Relaxed point defects in TiSn9O20 (C2/m)

Each is one defect in a periodic cell, named by the atoms that it adds and removes. Nearby atoms may have rearranged, and its site needn't be the most stable one. Unless it was free, the lattice is the bulk crystal's, which may come from another functional.

One O vacancy (O59Sn27Ti3), relaxed in r2SCAN:
89
Lattice="0.3188 -6.7054 -7.4182 -6.8705 3.3527 -7.4155 -6.233 10.058 -22.2519" pbc="T T T"
O -12.085 6.745 -35.286
O -11.514 5.413 -32.679
O -11.514 8.007 -32.668
Sn -10.112 6.715 -31.868
O -8.71 5.397 -31.128
O -11.171 6.711 -30.091
O -7.795 3.39 -29.244
Sn -11.688 9.971 -28.929
O -8.287 6.7 -28.563
O -10.283 4.649 -28.213
Sn -10.318 6.69 -28.192
O -10.261 8.738 -28.184
Sn -8.865 3.354 -27.459
O -7.475 2.045 -26.693
O -7.496 4.662 -26.653
Sn -7.508 6.72 -26.663
O -9.524 6.708 -26.276
Sn -6.074 3.361 -25.952
O -9.817 3.347 -25.646
O -9.822 10.064 -25.632
O -6.678 6.701 -24.773
Sn -10.483 6.737 -24.465
O -6.98 3.355 -24.087
O -9.052 1.295 -23.722
Sn -9.026 3.339 -23.732
O -9.087 5.388 -23.735
O -9.017 8.012 -23.716
Sn -9.001 10.067 -23.732
O -11.037 10.065 -23.335
Sn -7.66 6.619 -22.987
O -6.235 1.362 -22.262
Ti -6.23 9.8 -22.255
Ti -6.238 3.308 -22.25
O -6.239 5.34 -22.249
O -6.237 7.984 -22.25
O -8.175 3.357 -21.837
Sn -4.832 -0.009 -21.537
O -8.614 6.692 -21.185
O -5.496 3.356 -20.425
O -5.79 0.019 -19.727
O -5.796 6.706 -19.718
Sn -7.813 0.02 -19.28
O -7.832 2.064 -19.269
O -7.832 4.662 -19.276
Sn -7.819 6.702 -19.279
Sn -6.413 3.365 -18.553
O -4.986 4.679 -17.857
Sn -4.965 0.02 -17.843
O -4.983 2.07 -17.845
Sn -4.976 6.722 -17.816
O -6.973 0.013 -17.401
O -6.998 6.723 -17.39
O -7.301 3.412 -16.684
O -4.184 -0.007 -15.943
Sn -7.953 6.697 -15.566
O -4.615 3.415 -15.266
O -6.557 1.509 -14.835
Ti -6.56 3.373 -14.841
O -6.553 5.405 -14.845
Sn -5.265 -0.059 -14.162
O -1.751 -3.353 -13.765
Sn -3.784 -3.346 -13.359
O -3.764 -1.31 -13.379
O -3.808 1.278 -13.402
Sn -3.789 3.336 -13.372
O -3.714 5.401 -13.385
O -5.815 3.411 -12.995
Sn -2.366 0.012 -12.643
O -6.139 0.004 -12.267
O -2.964 -3.352 -11.459
O -2.968 3.343 -11.471
Sn -6.702 3.374 -11.133
O -3.28 -0.004 -10.794
Sn -5.294 -0.004 -10.396
O -5.309 2.048 -10.399
O -5.284 4.668 -10.425
Sn -3.915 3.353 -9.642
O -2.439 -2.074 -8.854
Sn -2.456 -0.019 -8.891
O -2.519 2.047 -8.883
O -4.501 -0.02 -8.487
Sn -0.979 -3.406 -8.097
O -4.987 3.384 -7.848
O -1.631 0.06 -6.99
O -4.095 1.302 -5.953
Sn -2.635 0.028 -5.202
O -1.263 -1.284 -4.391
O -1.263 1.324 -4.399
O -0.698 0.042 -1.799
